Relaxed structures from a DFT study of these cases:
- RuO4 adsorbed on α-cristobalite SiO2(101) with 4.9 NH2 per nm²
- the reaction N-H* + RuO4 → N-RuO3(OH)* on α-cristobalite SiO2(101) with 4.9 NH2 per nm²

They can include metastable forms and reference structures, such as a clean host or a free molecule. Learned potentials proposed many of the starting structures, and made any amorphous part.

A slab (H24N8O60RuSi32), relaxed in r2SCAN+rVV10 with the first 40 atoms held:
125
Lattice="12.8567 0 0 -2.0524 12.6918 0 0 0 27.5" pbc="T T F"
H 7.08 2.814 6
H 3.353 5.987 6
H -0.375 9.16 6
H 8.755 12.333 6
H 1.73 0.184 6.474
H 10.859 3.357 6.474
H 7.132 6.53 6.474
H 3.405 9.703 6.474
O 5.86 1.102 7.332
O 2.133 4.275 7.332
O 11.262 7.448 7.332
O 7.535 10.621 7.332
Si 6.589 2.542 7.355
Si 2.862 5.715 7.355
Si -0.866 8.888 7.355
Si 8.264 12.061 7.355
Si 2.254 0.294 7.843
O 9.266 0.518 7.774
Si 11.383 3.467 7.843
O 5.539 3.691 7.774
Si 7.656 6.64 7.843
O 1.812 6.864 7.774
Si 3.929 9.813 7.843
O 10.942 10.037 7.774
O 0 2.816 7.898
O 9.129 5.989 7.898
O 5.402 9.162 7.898
O 1.675 12.335 7.898
Si 5.232 0.017 8.345
O 2.383 1.84 8.29
Si 1.505 3.19 8.345
O 11.512 5.013 8.29
Si 10.634 6.363 8.345
O 7.785 8.186 8.29
Si 6.907 9.536 8.345
O 4.058 11.358 8.29
O 7.806 2.577 8.414
O 4.078 5.75 8.414
O 0.351 8.923 8.414
O 9.48 12.096 8.414
Si 9.101 1.716 8.849
Si 1.652 8.067 8.849
O 10.406 2.672 8.867
Si 5.374 4.891 8.851
O 6.682 5.843 8.866
O 2.954 9.021 8.864
Si 10.778 11.239 8.851
O -0.774 12.192 8.866
O 5.273 0.654 9.823
O 1.541 3.813 9.832
O 10.674 7.006 9.834
O 6.928 10.172 9.822
O 8.886 1.126 10.337
O 5.155 4.319 10.345
O 1.464 7.491 10.344
O 10.577 10.67 10.35
O 9.34 5.252 11.218
Si 4.684 0.403 11.299
O 0.182 2.133 11.322
Si 0.958 3.553 11.311
Si 10.072 6.698 11.294
O 5.58 8.489 11.326
Si 6.342 9.915 11.299
O 1.859 11.675 11.318
O 3.652 1.59 11.657
O -0.058 4.745 11.694
O 9.02 7.844 11.734
O 5.307 11.092 11.676
Si 9.476 1.266 11.836
Si 5.731 4.472 11.848
O 10.954 0.633 11.919
O 7.21 3.824 11.918
Si 2.027 7.66 11.852
Si -1.698 10.819 11.854
O 3.499 7.015 11.995
O -0.222 10.183 11.954
O 9.588 2.825 12.264
Si 8.73 4.188 12.282
O 5.862 6.017 12.297
O 2.142 9.211 12.294
O 7.578 9.947 12.34
O -1.601 12.362 12.331
O 5.889 0.43 12.374
Si 12.457 1.05 12.378
O 2.149 3.574 12.402
O 11.226 6.682 12.435
Si 5.027 7.402 12.395
Si 1.296 10.588 12.378
Si 3.46 2.713 12.815
Si -0.268 5.883 12.832
O 1.006 6.883 12.835
Si 8.855 9.064 12.794
O 10.175 9.995 12.847
Si 5.126 12.241 12.813
O 8.504 0.481 12.86
O 4.762 3.676 12.865
N 8.955 5.03 13.776
H 9.703 5.714 13.793
N -0.249 1.726 13.937
N 1.498 11.246 13.938
N 5.294 8.04 13.951
H 12.298 2.687 14.058
H 5.06 9.011 14.135
H 1.303 12.234 14.073
N 3.22 1.989 14.336
N 4.881 11.526 14.34
N -0.512 5.189 14.366
N 8.587 8.441 14.384
H 7.607 8.17 14.492
H 2.26 1.918 14.648
H 3.905 11.395 14.585
H 12.295 1.173 14.722
H 1.166 10.715 14.73
O 7.469 3.51 14.82
H 5.099 7.464 14.757
H 0.308 4.984 14.919
H 11.611 5.562 14.961
H 3.848 2.208 15.093
H 8.792 9.121 15.107
H 5.398 11.897 15.123
H 9.334 7.018 15.233
Ru 8.318 4.777 15.587
O 9.648 6.229 15.752
O 7.088 5.814 16.114
O 9.186 3.99 16.8
